Relaxed structures from a DFT study of Al substituting for Ni at the asymmetric 52.2° grain boundary (3 -4 0)/(2 -11 10) (Σ75) in CsCl-type NiAl

They can include metastable forms and reference structures, such as a clean host or a free molecule. Learned potentials proposed many of the starting structures, and made any amorphous part.

A form of the boundary (Al159Ni151), relaxed in r2SCAN:
310
Lattice="8.5913 0 -0.0026 -2.8638 14.3188 -0.0105 2.164 -1.3716 30.5077" pbc="T T T"
Al 0 0 0
Al 0.004 14.313 -0.001
Al 2.85 14.3 -0.01
Ni 1.437 12.316 0.222
Ni -1.436 12.31 0.254
Ni 4.288 12.327 0.256
Al 0.011 10.314 0.659
Al 2.862 10.318 0.662
Al 5.718 10.321 0.664
Ni -1.422 8.308 0.949
Ni 4.301 8.319 0.937
Ni 1.433 8.319 0.965
Al 0.013 6.292 1.087
Al 2.863 6.297 1.082
Al 5.741 6.296 1.081
Ni 1.442 4.283 1.32
Ni 4.295 4.291 1.33
Ni 7.163 4.275 1.312
Al 0.003 2.282 1.725
Al 2.85 2.287 1.749
Al 5.713 2.29 1.745
Ni 1.429 0.27 2.007
Ni 4.278 0.272 2.03
Ni 7.122 0.292 2.033
Al -0.007 12.58 2.235
Al 2.839 12.582 2.24
Al 5.699 12.596 2.271
Ni -1.418 10.606 2.671
Ni 1.446 10.556 2.711
Ni 4.271 10.604 2.714
Al 2.893 8.596 2.949
Al 5.76 8.611 2.936
Al 0.002 8.588 2.977
Ni 1.446 6.601 3.123
Ni 4.313 6.6 3.051
Ni 7.211 6.57 3.088
Al 0.04 4.567 3.299
Al 2.906 4.571 3.315
Al 5.715 4.568 3.302
Ni 1.385 2.581 3.803
Ni 4.267 2.601 3.815
Ni 7.164 2.578 3.75
Al 2.849 0.615 4.028
Al 8.526 0.583 3.994
Al 5.661 0.611 4.061
Ni -1.432 12.884 4.198
Ni 1.391 12.859 4.164
Ni 4.184 12.897 4.219
Al 0.05 10.889 4.699
Al 5.703 10.869 4.658
Al 2.867 10.847 4.792
Al 5.781 6.846 5.008
Ni 1.48 8.814 4.992
Ni 4.371 8.829 5.012
Ni 7.177 4.786 5.135
Al 2.938 6.836 5.106
Ni -1.374 8.928 5.055
Ni 1.551 4.878 5.181
Ni 4.34 4.845 5.322
Al -0.001 6.808 5.282
Al 2.786 2.864 5.837
Al 5.717 2.933 5.766
Ni 1.303 0.868 5.943
Al -0.104 2.841 5.956
Ni 7.003 0.811 6.127
Al 2.64 13.151 6.15
Al 5.648 13.178 6.086
Al -0.104 13.302 6.139
Ni 4.245 1.048 6.195
Ni -1.453 11.057 6.594
Ni 0.241 4.934 7.079
Ni 4.419 6.777 7.055
Ni 1.626 7.102 7.11
Al 3.028 9.073 7.058
Al 0.256 9.22 7.08
Al 6.591 5.643 7.174
Al 6.035 8.608 7.216
Al 2.737 5.022 7.343
Al 4.983 11.028 7.774
Ni 2.627 11.476 7.921
Al 0.23 11.879 8.14
Al 2.243 0.725 8.188
Ni 8.407 1.234 8.243
Ni -2.008 12.988 8.175
Al 4.07 13.577 8.242
Ni 1.57 13.944 8.201
Al 5.89 1.822 8.28
Ni 3.541 2.808 8.366
Al 1.072 3.314 8.611
Ni 7.248 3.958 8.793
Al 4.872 4.733 8.898
Al 0.158 6.112 9.031
Ni 6.153 6.815 9.186
Al 3.744 7.317 9.231
Ni 1.478 8.183 9.317
Al -0.879 8.676 9.503
Ni 5.365 9.322 9.597
Al 3.042 10.004 9.724
Ni 0.675 10.565 9.93
Al 6.851 11.288 9.881
Ni 4.514 11.963 10.003
Al 2.104 12.596 10.083
Ni -0.279 13.301 10.114
Al 8.789 -0.288 10.216
Ni 6.36 0.337 10.284
Al 3.991 1.018 10.274
Ni 1.604 1.733 10.38
Al 7.79 2.317 10.488
Ni 5.414 3.002 10.518
Al 2.985 3.757 10.637
Ni 0.554 4.369 10.865
Al 6.776 5.051 10.921
Ni 4.402 5.765 11.085
Al 1.993 6.374 11.115
Ni -0.393 6.998 11.23
Al 5.843 7.729 11.412
Ni 3.463 8.356 11.448
Al 1.084 8.975 11.626
Ni 7.318 9.711 11.688
Al 4.918 10.368 11.796
Ni 2.52 11.01 11.911
Al 0.14 11.724 11.977
Ni 6.348 12.399 12.033
Al 3.954 13.045 12.133
Ni 1.549 13.73 12.192
Al 2.052 0.091 12.267
Ni 8.242 0.742 12.368
Al 5.852 1.408 12.439
Ni 3.474 2.096 12.459
Al 1.095 2.736 12.625
Ni 7.297 3.392 12.71
Al 4.905 4.061 12.797
Ni 2.527 4.746 12.901
Al 0.119 5.41 13.055
Ni 6.307 6.069 13.151
Al 3.935 6.761 13.281
Ni 1.566 7.394 13.376
Al 7.756 8.071 13.471
Ni 5.365 8.768 13.596
Al 2.983 9.407 13.688
Ni 0.592 10.09 13.77
Al 6.799 10.767 13.861
Ni 4.4 11.421 13.964
Al 2.025 12.101 14.049
Ni -0.365 12.782 14.122
Al 5.844 13.43 14.207
Ni 6.319 -0.225 14.292
Al 3.943 0.466 14.359
Ni 1.548 1.11 14.468
Al 7.766 1.777 14.554
Ni 5.402 2.459 14.628
Al 3 3.111 14.707
Ni 0.611 3.771 14.842
Al 6.818 4.456 14.935
Ni 4.43 5.113 15.018
Al 2.035 5.781 15.143
Ni 8.237 6.461 15.251
Al 5.847 7.142 15.364
Ni 3.452 7.81 15.489
Al 1.064 8.467 15.572
Ni 7.271 9.152 15.666
Al 4.882 9.812 15.8
Ni 2.48 10.464 15.879
Al 0.116 11.146 15.954
Ni 6.334 11.813 16.039
Al 3.939 12.457 16.149
Ni 1.563 13.148 16.215
Al 2.038 -0.507 16.3
Ni 8.247 0.141 16.385
Al 5.857 0.822 16.459
Ni 3.482 1.502 16.543
Al 1.083 2.156 16.646
Ni 7.29 2.833 16.737
Al 4.899 3.516 16.819
Ni 2.517 4.155 16.911
Al 0.127 4.852 17.036
Ni 6.316 5.529 17.131
Al 3.948 6.162 17.227
Ni 1.576 6.854 17.357
Al 7.763 7.513 17.452
Ni 5.355 8.177 17.607
Al 2.977 8.862 17.71
Ni 0.585 9.531 17.797
Al 6.787 10.187 17.882
Ni 4.408 10.827 18.048
Al 2.03 11.515 18.069
Ni -0.36 12.181 18.139
Al 5.831 12.832 18.241
Ni 6.333 -0.807 18.315
Al 3.929 -0.122 18.374
Ni 1.535 0.524 18.474
Al 7.742 1.199 18.53
Ni 5.362 1.913 18.597
Al 2.964 2.555 18.711
Ni 0.564 3.212 18.82
Al 6.798 3.948 18.881
Ni 4.419 4.567 19.059
Al 2.039 5.194 19.095
Ni 8.275 5.925 19.277
Al 5.889 6.549 19.393
Ni 3.481 7.158 19.422
Al 1.107 7.872 19.586
Ni 7.328 8.554 19.642
Al 4.897 9.166 19.87
Ni 2.468 9.921 19.989
Al 0.092 10.606 20.019
Ni 6.278 11.19 20.128
Al 3.891 11.905 20.233
Ni 1.522 12.586 20.223
Al -0.906 13.211 20.291
Ni 8.161 -0.378 20.393
Al 5.779 0.327 20.424
Ni 3.368 0.96 20.504
Al 1.031 1.635 20.626
Ni 7.207 2.358 20.577
Al 4.84 2.919 20.783
Ni 2.517 3.601 20.911
Al 8.761 4.247 21.004
Ni 6.404 4.74 21.19
Al 4.138 5.606 21.276
Ni 1.729 6.108 21.321
Al 7.724 6.811 21.476
Al 3.01 8.19 21.609
Ni 0.634 8.965 21.714
Al 6.81 9.609 21.897
Ni 4.341 10.115 22.141
Al 1.992 11.101 22.227
Al 3.813 -0.654 22.266
Ni 9.89 -0.065 22.332
Ni -0.525 11.689 22.264
Al 5.639 12.198 22.319
Ni 3.449 13.298 22.296
Al 7.653 1.044 22.367
Ni 5.255 1.447 22.586
Al 2.899 1.895 22.733
Al 5.145 7.901 23.164
Al 1.847 4.315 23.291
Al 1.291 7.28 23.333
Al 7.626 3.703 23.428
Al 4.854 3.85 23.449
Ni 6.256 5.821 23.397
Ni 7.642 7.989 23.428
Ni 3.463 6.146 23.453
Ni 9.335 1.866 23.913
Ni 3.638 11.875 24.313
Al 7.986 -0.379 24.368
Al 2.234 -0.255 24.421
Al 5.242 -0.228 24.358
Ni 0.879 12.112 24.381
Al 7.986 10.082 24.552
Ni 6.579 12.055 24.564
Al 2.165 9.99 24.742
Al 5.096 10.059 24.671
Al 7.884 6.115 25.225
Ni 3.542 8.078 25.185
Ni 6.331 8.045 25.326
Al 4.944 6.087 25.401
Ni 0.705 8.137 25.372
Ni 9.256 3.995 25.452
Ni 3.511 4.094 25.495
Ni 6.402 4.109 25.516
Al 2.101 6.077 25.499
Al 5.015 2.075 25.715
Al 7.832 2.034 25.808
Al 2.18 2.054 25.849
Ni 3.698 0.026 26.289
Ni 9.314 0.039 26.309
Ni 6.491 0.064 26.343
Al 2.221 12.312 26.446
Al -0.644 12.34 26.513
Al 5.033 12.308 26.479
Ni 3.616 10.322 26.692
Ni 6.497 10.342 26.704
Ni 0.718 10.345 26.757
Al 2.167 8.355 27.205
Al 4.976 8.352 27.193
Al 7.842 8.356 27.208
Ni 6.436 6.322 27.384
Ni 0.671 6.353 27.419
Al 7.88 4.335 27.53
Ni 3.569 6.323 27.456
Al 2.122 4.312 27.571
Al 4.989 4.327 27.558
Ni 3.611 2.319 27.794
Ni 9.3 2.317 27.836
Ni 6.436 2.367 27.796
Al 2.183 0.327 28.236
Al 5.043 0.341 28.267
Al 7.889 0.343 28.272
Ni 0.761 12.631 28.474
Ni 3.604 12.651 28.477
Ni 6.453 12.653 28.5
Al 2.169 10.633 28.763
Al 5.032 10.636 28.758
Al 7.88 10.641 28.782
Ni 0.719 8.648 29.195
Ni 3.587 8.632 29.177
Ni 6.441 8.64 29.187
Al 2.141 6.627 29.426
Al 5.019 6.626 29.426
Al 7.869 6.631 29.42
Ni 6.449 4.604 29.543
Ni 3.581 4.604 29.57
Ni 9.304 4.615 29.558
Al 2.164 2.602 29.843
Al 5.02 2.605 29.845
Al 7.871 2.609 29.849
Ni 3.594 0.596 30.251
Ni 6.445 0.607 30.285
Ni 9.318 0.613 30.253

A form of the boundary (Al159Ni151), relaxed in r2SCAN:
310
Lattice="8.5913 0 -0.0092 -2.8638 14.3188 -0.0018 2.0736 -0.9156 30.4585" pbc="T T T"
Al 0 0 0
Al 0.002 14.312 0.003
Al 2.83 14.315 -0.003
Ni -1.438 12.316 0.325
Ni 1.436 12.323 0.289
Ni 4.288 12.335 0.305
Al 0.008 10.325 0.745
Al 2.867 10.329 0.747
Al 5.711 10.334 0.752
Al 0.008 6.284 1.048
Al 2.863 6.288 1.045
Al 5.74 6.285 1.035
Ni -1.43 8.322 0.992
Ni 1.431 8.331 1.014
Ni 4.299 8.329 0.977
Ni 1.439 4.272 1.236
Ni 4.3 4.274 1.241
Ni 7.162 4.274 1.234
Al -0.007 2.275 1.663
Al 2.859 2.275 1.689
Al 5.728 2.281 1.687
Ni 1.429 0.284 2.019
Ni 4.288 0.269 2.024
Ni 7.132 0.28 2.024
Al -0.001 12.591 2.294
Al 2.845 12.59 2.295
Al 5.702 12.589 2.332
Ni -1.42 10.618 2.778
Ni 1.46 10.581 2.817
Ni 4.244 10.603 2.869
Ni 4.325 6.594 2.993
Ni 7.191 6.568 3.037
Al 0.005 8.602 3.03
Al 2.868 8.606 3.002
Al 5.75 8.637 2.994
Ni 1.423 6.577 3.066
Al 0.014 4.542 3.226
Al 2.908 4.546 3.229
Al 5.732 4.555 3.237
Ni 1.388 2.531 3.701
Ni 4.287 2.58 3.734
Ni 7.188 2.568 3.716
Al 2.878 0.591 4.035
Al 5.688 0.612 4.033
Al 8.524 0.577 3.984
Ni 1.404 12.84 4.236
Ni -1.411 12.92 4.247
Ni 4.195 12.859 4.272
Al 5.744 10.847 4.829
Al 0.007 10.894 4.793
Al 2.933 6.758 4.97
Al 5.749 6.841 4.963
Ni 4.319 8.797 5.034
Ni 1.509 4.768 5.072
Ni 7.174 4.791 5.113
Al -0.003 6.763 5.144
Ni 1.455 8.778 5.126
Ni -1.374 8.914 5.096
Al 2.869 10.821 5.104
Ni 4.348 4.84 5.222
Al 2.802 2.833 5.709
Al 5.731 2.957 5.687
Ni 1.306 0.881 5.927
Al -0.058 2.952 5.996
Ni 7.054 0.918 6.096
Al 5.657 13.233 6.1
Ni 4.267 1.092 6.156
Al 2.68 13.306 6.154
Al -0.08 13.287 6.255
Ni -1.33 10.935 6.949
Ni 4.311 6.767 7.017
Ni 0.329 5.204 7.066
Al 6.646 5.824 7.142
Al 2.801 4.919 7.188
Al 1.822 7.307 7.245
Al 5.807 8.716 7.158
Ni -0.469 7.891 7.319
Al 0.96 9.883 7.296
Ni 3.325 9.288 7.365
Al 4.892 11.2 7.742
Ni 2.553 11.752 7.912
Ni 4.406 -0.169 8.231
Al 2.223 0.922 8.164
Ni 8.401 1.446 8.237
Ni -1.975 13.18 8.169
Al 4.078 13.783 8.238
Al 5.899 1.999 8.263
Ni 3.578 2.92 8.381
Al 0.225 12.046 8.49
Al 1.069 3.522 8.621
Ni 7.255 4.118 8.764
Al 4.858 4.954 8.854
Al 0.035 6.241 9.108
Ni 6.173 7.064 9.124
Al 3.779 7.58 9.207
Ni 1.404 8.29 9.348
Al -0.921 9.06 9.373
Ni 5.238 9.567 9.543
Al 2.845 10.223 9.654
Al 6.703 11.531 9.906
Ni 4.388 12.157 10.005
Al 2.075 12.854 10.132
Al 8.732 -0.086 10.218
Ni -0.353 13.612 10.167
Ni 6.343 0.556 10.281
Al 3.978 1.245 10.284
Ni 1.588 1.913 10.372
Al 7.768 2.524 10.49
Ni 5.398 3.23 10.493
Al 2.974 3.958 10.626
Ni 0.536 4.549 10.864
Al 6.748 5.288 10.899
Ni 4.375 5.98 11.05
Al 1.956 6.58 11.072
Ni -0.441 7.328 11.199
Al 5.765 7.966 11.348
Ni 3.339 8.601 11.411
Al 0.983 9.318 11.515
Ni 7.206 9.926 11.674
Al 4.835 10.575 11.774
Ni 2.495 11.252 11.907
Al 0.087 11.921 11.88
Ni 6.296 12.608 12.038
Al 3.91 13.278 12.137
Ni 1.476 13.949 12.203
Al 1.984 0.322 12.294
Ni 8.179 0.967 12.372
Al 5.802 1.641 12.429
Ni 3.428 2.32 12.462
Al 1.046 2.954 12.622
Ni 7.249 3.639 12.688
Al 4.856 4.299 12.78
Ni 2.462 4.976 12.869
Al 0.06 5.663 13.013
Ni 6.252 6.316 13.116
Al 3.873 6.992 13.236
Ni 1.498 7.656 13.298
Al 7.703 8.31 13.446
Ni 5.325 8.983 13.565
Al 2.93 9.631 13.662
Ni 0.551 10.327 13.711
Al 6.752 10.982 13.839
Ni 4.355 11.644 13.94
Al 1.972 12.33 14.029
Ni -0.414 12.99 14.089
Al 5.79 13.668 14.198
Ni 6.258 0.014 14.274
Al 3.883 0.7 14.351
Ni 1.491 1.355 14.47
Al 7.702 2.027 14.544
Ni 5.339 2.703 14.614
Al 2.937 3.358 14.689
Ni 0.545 4.029 14.81
Al 6.751 4.698 14.921
Ni 4.346 5.355 15.008
Al 1.973 6.037 15.105
Ni 8.18 6.696 15.221
Al 5.796 7.356 15.355
Ni 3.423 8.038 15.453
Al 1.018 8.695 15.539
Ni 7.223 9.364 15.651
Al 4.831 10.035 15.771
Ni 2.429 10.69 15.847
Al 0.067 11.366 15.916
Ni 6.278 12.038 15.99
Al 3.885 12.693 16.11
Ni 1.511 13.378 16.186
Al 1.979 -0.275 16.263
Ni 8.182 0.403 16.371
Al 5.796 1.063 16.432
Ni 3.413 1.749 16.521
Al 1.017 2.411 16.622
Ni 7.218 3.066 16.75
Al 4.839 3.762 16.798
Ni 2.443 4.41 16.895
Al 0.066 5.083 17.014
Ni 6.271 5.737 17.162
Al 3.895 6.401 17.225
Ni 1.517 7.077 17.345
Al 7.708 7.729 17.448
Ni 5.307 8.417 17.591
Al 2.913 9.094 17.681
Ni 0.52 9.754 17.773
Al 6.723 10.439 17.838
Ni 4.341 11.073 17.998
Al 1.967 11.752 18.031
Ni -0.411 12.425 18.089
Al 5.784 13.071 18.167
Al 3.858 0.114 18.324
Ni 3.429 13.762 18.255
Ni 1.472 0.785 18.423
Al 7.681 1.472 18.581
Ni 5.273 2.141 18.553
Al 2.933 2.818 18.686
Ni 0.562 3.467 18.786
Al 6.785 4.075 18.945
Ni 4.43 4.792 19.049
Al 2.004 5.427 19.112
Ni 8.21 6.065 19.261
Al 5.812 6.812 19.389
Ni 3.393 7.412 19.411
Al 1.02 8.105 19.561
Ni 7.232 8.843 19.596
Al 4.795 9.434 19.834
Ni 2.371 10.163 19.968
Al 0.001 10.869 19.971
Ni 6.181 11.48 20.089
Al 3.791 12.148 20.177
Ni 1.426 12.836 20.18
Al -0.963 13.478 20.243
Ni 8.122 -0.219 20.294
Al 5.694 0.539 20.328
Ni 3.381 1.236 20.456
Al 1.066 1.862 20.554
Al 4.924 3.17 20.807
Ni 2.53 3.826 20.918
Al 8.689 4.333 21.087
Ni 6.365 5.103 21.113
Al 3.989 5.813 21.253
Ni 1.596 6.329 21.336
Al 7.733 7.152 21.353
Al 2.911 8.439 21.606
Ni 0.513 9.275 21.697
Al 6.7 9.871 21.839
Al 7.543 1.346 21.97
Ni 4.191 10.473 22.079
Al 3.691 -0.39 22.223
Al 1.87 11.393 22.197
Ni -0.632 11.947 22.224
Ni 3.363 13.562 22.229
Ni 9.744 0.213 22.292
Al 5.546 12.471 22.297
Ni 5.216 1.641 22.548
Al 2.876 2.193 22.719
Ni 4.444 4.105 23.095
Ni 8.237 5.502 23.141
Al 6.809 3.509 23.164
Al 5.947 6.086 23.216
Al 1.962 4.676 23.303
Al 1.123 7.569 23.318
Al 4.967 8.474 23.273
Ni 3.458 6.626 23.443
Ni 7.44 8.189 23.394
Ni 9.098 2.458 23.512
Al 7.848 0.105 24.206
Al 5.089 0.086 24.307
Ni 3.501 12.3 24.304
Al 2.112 0.16 24.361
Ni 0.715 12.475 24.364
Al 7.826 10.441 24.465
Ni 6.462 12.512 24.533
Al 2.037 10.436 24.773
Al 4.966 10.56 24.752
Ni 3.421 8.553 25.238
Ni 6.314 4.615 25.334
Al 7.772 6.63 25.316
Ni 0.595 8.602 25.348
Al 4.899 2.572 25.356
Ni 9.142 4.478 25.365
Ni 3.45 4.596 25.426
Ni 6.26 8.625 25.389
Al 2.019 6.552 25.497
Al 4.835 6.634 25.49
Al 2.025 2.546 25.631
Al 7.762 2.499 25.667
Ni 3.574 0.534 26.188
Ni 9.179 0.472 26.213
Ni 6.365 0.553 26.224
Al 2.08 12.781 26.427
Al 4.89 12.802 26.425
Al -0.755 12.816 26.477
Ni 0.581 10.824 26.744
Ni 3.481 10.813 26.727
Ni 6.381 10.862 26.759
Al 2.037 8.838 27.223
Al 4.86 8.847 27.231
Al 7.754 8.85 27.234
Al 7.763 4.791 27.43
Ni 0.577 6.825 27.424
Ni 6.346 6.816 27.395
Al 2.019 4.756 27.466
Al 4.901 4.787 27.459
Ni 3.444 6.799 27.468
Ni 3.524 2.789 27.592
Ni 6.308 2.812 27.643
Ni 9.189 2.775 27.683
Al 2.067 0.804 28.129
Al 4.924 0.803 28.165
Al 7.77 0.802 28.166
Ni 0.637 13.113 28.437
Ni 3.48 13.124 28.436
Ni 6.339 13.109 28.441
Al 2.04 11.112 28.773
Al 4.909 11.118 28.772
Al 7.775 11.118 28.798
Ni 0.606 9.119 29.226
Ni 3.469 9.118 29.219
Ni 6.33 9.121 29.224
Ni 6.337 5.062 29.446
Al 2.029 7.107 29.425
Al 4.906 7.105 29.416
Al 7.76 7.109 29.412
Ni 3.469 5.064 29.483
Ni 9.198 5.071 29.469
Al 2.057 3.058 29.708
Al 4.902 3.064 29.713
Al 7.76 3.067 29.716
Ni 9.206 1.076 30.135
Ni 3.481 1.058 30.156
Ni 6.333 1.07 30.172

A form of the boundary (Al161Ni153), relaxed in r2SCAN:
314
Lattice="8.5913 0 0.0024 -2.8638 14.3188 0.0043 2.3949 -1.1465 30.9124" pbc="T T T"
Al 0 0 0
Al 2.87 0.001 0
Ni -1.429 12.317 0.211
Ni 1.42 12.305 0.209
Ni 4.287 12.311 0.212
Al -0.017 10.308 0.571
Al 2.86 10.309 0.564
Al 5.723 10.313 0.563
Ni -1.422 8.286 0.894
Ni 1.423 8.309 0.92
Ni 4.291 8.298 0.881
Al 0.012 6.298 1.129
Al 2.865 6.298 1.116
Al 5.738 6.297 1.119
Ni 1.443 4.286 1.397
Ni 4.315 4.29 1.415
Ni 7.162 4.295 1.409
Al -0.004 2.293 1.771
Al 2.871 2.289 1.787
Al 5.731 2.296 1.803
Ni 1.43 0.312 2.048
Ni 4.297 0.284 2.068
Ni 7.133 0.303 2.05
Al -0.02 12.603 2.229
Al 2.847 12.602 2.217
Al 5.717 12.617 2.231
Ni 1.428 10.581 2.526
Ni -1.476 10.589 2.56
Ni 4.304 10.615 2.553
Al 0.008 8.591 2.939
Al 2.871 8.599 2.888
Al 5.722 8.592 2.853
Ni 4.3 6.6 3.088
Ni 7.205 6.59 3.132
Ni 1.448 6.591 3.156
Al 0.03 4.575 3.365
Al 2.909 4.568 3.365
Al 5.747 4.583 3.397
Ni 1.406 2.558 3.821
Ni 4.295 2.608 3.862
Ni 7.203 2.616 3.857
Al 8.541 0.62 4.046
Al 2.875 0.616 4.085
Al 5.693 0.629 4.118
Ni -1.459 12.937 4.224
Ni 1.41 12.853 4.204
Ni 4.246 12.939 4.191
Al -0.056 10.883 4.46
Al 2.885 10.896 4.497
Al 5.651 10.905 4.613
Ni 4.33 8.817 4.902
Ni 7.02 8.921 4.892
Ni 1.582 8.838 5.015
Al 2.917 6.81 5.135
Al 5.744 6.841 5.066
Ni 1.526 4.773 5.213
Al 0.043 6.831 5.236
Ni 7.228 4.843 5.281
Ni 4.325 4.86 5.356
Al 5.747 2.981 5.831
Al 2.827 2.833 5.873
Ni 1.313 0.889 6.043
Al 5.658 13.195 6.136
Ni 7.079 0.898 6.202
Al -0.045 2.961 6.166
Al 2.759 13.174 6.218
Al -0.033 13.32 6.214
Ni 4.33 1.068 6.272
Ni 1.321 11.222 6.294
Ni -1.414 11.264 6.472
Al -0.137 9.238 6.669
Al 3.257 9.601 6.868
Ni 0.427 5.243 7.23
Ni 4.375 6.83 7.163
Al 2.866 4.989 7.348
Al 6.747 5.874 7.307
Al 5.909 8.703 7.273
Al 1.73 7.401 7.551
Al 5.237 11.184 8.002
Ni 1.376 9.725 8.218
Ni 2.878 11.727 8.177
Ni -1.834 13.133 8.228
Al 2.37 0.865 8.269
Al 0.346 11.954 8.342
Al 4.212 13.741 8.348
Ni 4.585 -0.184 8.377
Ni 8.519 1.397 8.36
Al 6.023 1.968 8.407
Ni 3.681 2.904 8.516
Al 1.195 3.481 8.776
Ni 7.371 4.103 8.91
Al 4.971 4.886 9.027
Ni 6.264 6.978 9.322
Al 0.206 6.138 9.357
Al 3.899 7.478 9.433
Al -0.676 8.854 9.527
Ni 5.521 9.468 9.786
Ni 1.616 8.11 9.887
Al 3.125 10.106 9.914
Al 6.97 11.456 10.1
Ni 4.601 12.1 10.163
Al 8.917 -0.164 10.331
Ni 0.748 10.739 10.3
Al 2.209 12.754 10.288
Ni -0.161 13.458 10.264
Ni 6.5 0.479 10.427
Al 4.116 1.159 10.44
Ni 1.731 1.842 10.522
Al 7.914 2.451 10.627
Ni 5.541 3.147 10.658
Al 3.122 3.86 10.824
Ni 0.685 4.439 11.086
Al 6.905 5.175 11.094
Ni 4.559 5.868 11.264
Al 2.153 6.424 11.394
Ni -0.267 7.17 11.476
Al 5.976 7.859 11.573
Ni 3.597 8.491 11.679
Ni 7.413 9.826 11.882
Al 1.198 9.133 11.959
Al 5.018 10.514 11.971
Ni 2.62 11.161 12.135
Al 0.222 11.901 12.235
Ni 6.423 12.553 12.202
Al 4.059 13.192 12.303
Ni 4.531 -0.435 12.397
Al 2.166 0.222 12.445
Ni 8.363 0.873 12.508
Al 5.981 1.541 12.595
Ni 3.61 2.214 12.665
Al 1.233 2.834 12.822
Ni 7.428 3.506 12.871
Al 5.043 4.184 12.984
Ni 2.662 4.837 13.138
Al 0.254 5.523 13.263
Ni 6.463 6.204 13.311
Al 4.069 6.879 13.478
Ni 1.694 7.503 13.646
Al 7.869 8.213 13.695
Ni 5.477 8.912 13.741
Al 3.098 9.547 13.916
Ni 0.69 10.251 14.043
Al 6.9 10.915 14.052
Ni 4.501 11.57 14.139
Al 2.136 12.245 14.267
Ni -0.249 12.927 14.357
Al 5.963 13.565 14.382
Ni 6.44 -0.091 14.471
Al 4.069 0.596 14.568
Ni 1.685 1.226 14.675
Al 7.905 1.89 14.712
Ni 5.542 2.575 14.801
Al 3.14 3.226 14.932
Ni 0.752 3.873 15.047
Al 6.953 4.58 15.104
Ni 4.566 5.244 15.213
Al 2.169 5.891 15.378
Ni -0.23 6.592 15.456
Al 5.962 7.293 15.534
Ni 3.565 7.94 15.699
Al 1.178 8.603 15.808
Ni 7.379 9.31 15.865
Al 4.991 9.958 15.981
Ni 2.589 10.608 16.111
Al 0.226 11.293 16.2
Ni 6.446 11.957 16.237
Al 4.062 12.588 16.345
Ni 1.691 13.275 16.441
Al 2.168 -0.382 16.53
Ni 8.38 0.256 16.555
Al 5.995 0.939 16.646
Ni 3.629 1.613 16.773
Al 1.231 2.269 16.86
Ni 7.441 2.932 16.869
Al 5.033 3.636 16.996
Ni 2.654 4.271 17.171
Al 0.262 4.97 17.217
Ni 6.437 5.681 17.266
Al 4.062 6.304 17.434
Ni 1.668 6.979 17.601
Al 7.877 7.66 17.649
Ni 5.469 8.346 17.774
Al 3.088 8.999 17.928
Ni 0.703 9.677 18.041
Al 6.898 10.349 18.091
Ni 4.521 10.97 18.247
Al 2.15 11.642 18.317
Ni -0.232 12.311 18.404
Al 5.965 12.962 18.467
Ni 3.6 13.618 18.515
Al 4.072 -0.008 18.609
Ni 1.708 0.63 18.71
Al 7.909 1.282 18.677
Ni 5.511 2.023 18.778
Al 3.112 2.669 18.941
Ni 0.718 3.357 19.03
Al 6.933 4.05 18.953
Ni 4.534 4.692 19.234
Al 2.155 5.324 19.339
Ni 8.398 6.013 19.436
Al 5.978 6.76 19.518
Ni 3.572 7.315 19.648
Al 1.226 8.008 19.818
Ni 7.446 8.744 19.826
Al 5.009 9.323 20.088
Ni 2.59 10.036 20.254
Al 0.217 10.733 20.286
Ni 6.4 11.342 20.39
Al 4.015 12.024 20.472
Ni 1.631 12.704 20.485
Ni 8.292 -0.275 20.648
Al 5.922 0.429 20.624
Ni 7.383 2.445 20.613
Al -0.786 13.347 20.581
Ni 3.53 1.083 20.749
Al 1.161 1.727 20.812
Al 5.006 3.077 20.998
Ni 6.515 5.073 21.025
Ni 2.61 3.715 21.127
Al 8.807 4.33 21.385
Al 4.232 5.705 21.479
Ni 1.867 6.206 21.59
Al 7.925 7.045 21.555
Al 3.16 8.297 21.885
Ni 0.76 9.08 22.002
Al 6.936 9.702 22.136
Ni 4.449 10.279 22.396
Al 2.108 11.215 22.505
Ni 3.546 13.367 22.535
Al 3.919 -0.558 22.564
Al 7.785 1.229 22.57
Ni -0.388 11.786 22.552
Al 5.761 12.318 22.643
Ni 9.965 0.05 22.684
Ni 5.253 1.456 22.736
Ni 6.755 3.459 22.694
Al 2.894 1.999 22.91
Al 6.401 5.783 23.362
Al 2.221 4.48 23.639
Al 1.384 7.31 23.606
Al 5.265 8.194 23.564
Ni 3.756 6.353 23.749
Ni 7.704 7.94 23.683
Al 4.874 3.582 24.044
Al 8.268 3.945 24.243
Ni 9.545 1.919 24.44
Ni 6.81 1.962 24.618
Ni 3.801 12.115 24.64
Al 8.164 -0.137 24.698
Al 5.372 0.01 24.694
Al 8.176 10.223 24.746
Ni 1.052 12.285 24.71
Al 2.473 -0.012 24.776
Ni 6.818 12.294 24.869
Al 5.304 10.351 25.04
Al 2.384 10.202 25.082
Ni 0.903 8.341 25.631
Ni 3.806 8.324 25.556
Al 8.088 6.353 25.676
Ni 6.605 8.411 25.699
Al 2.387 6.343 25.846
Al 5.214 6.373 25.777
Ni 6.549 4.346 25.897
Ni 1.111 4.262 26.02
Ni 3.801 4.366 26.01
Al 2.48 2.279 26.299
Al 5.246 2.287 26.415
Al 8.187 2.3 26.453
Ni 3.885 0.245 26.721
Ni 9.59 0.246 26.688
Ni 6.721 0.33 26.708
Al 2.438 12.554 26.794
Al 5.256 12.567 26.827
Al -0.41 12.564 26.866
Ni 0.928 10.568 27.055
Ni 3.836 10.575 27.05
Ni 6.725 10.625 27.092
Al 2.384 8.601 27.515
Al 5.222 8.615 27.547
Al 8.101 8.608 27.547
Ni 0.926 6.593 27.78
Ni 3.831 6.583 27.824
Ni 6.683 6.592 27.757
Al 5.26 4.584 28.024
Al 8.123 4.592 27.973
Al 2.409 4.591 28.059
Ni 3.826 2.568 28.359
Ni 6.703 2.602 28.386
Ni 9.607 2.594 28.352
Al 2.414 0.567 28.681
Al 5.284 0.581 28.695
Al 8.151 0.58 28.683
Ni 3.834 12.899 28.844
Ni 0.998 12.88 28.862
Ni 6.701 12.871 28.865
Al 2.4 10.888 29.109
Al 5.26 10.894 29.125
Al 8.135 10.89 29.141
Ni 0.969 8.889 29.503
Ni 3.816 8.893 29.497
Ni 6.688 8.897 29.515
Al 2.393 6.886 29.793
Al 5.266 6.885 29.796
Al 8.119 6.885 29.783
Ni 3.84 4.885 30.031
Ni 6.708 4.874 29.993
Ni 9.553 4.898 30.018
Al 2.408 2.87 30.349
Al 5.271 2.874 30.348
Al 8.148 2.875 30.341
Ni 3.844 0.872 30.701
Ni 6.711 0.878 30.703
Ni 9.56 0.866 30.701
Al 8.124 -1.136 30.908
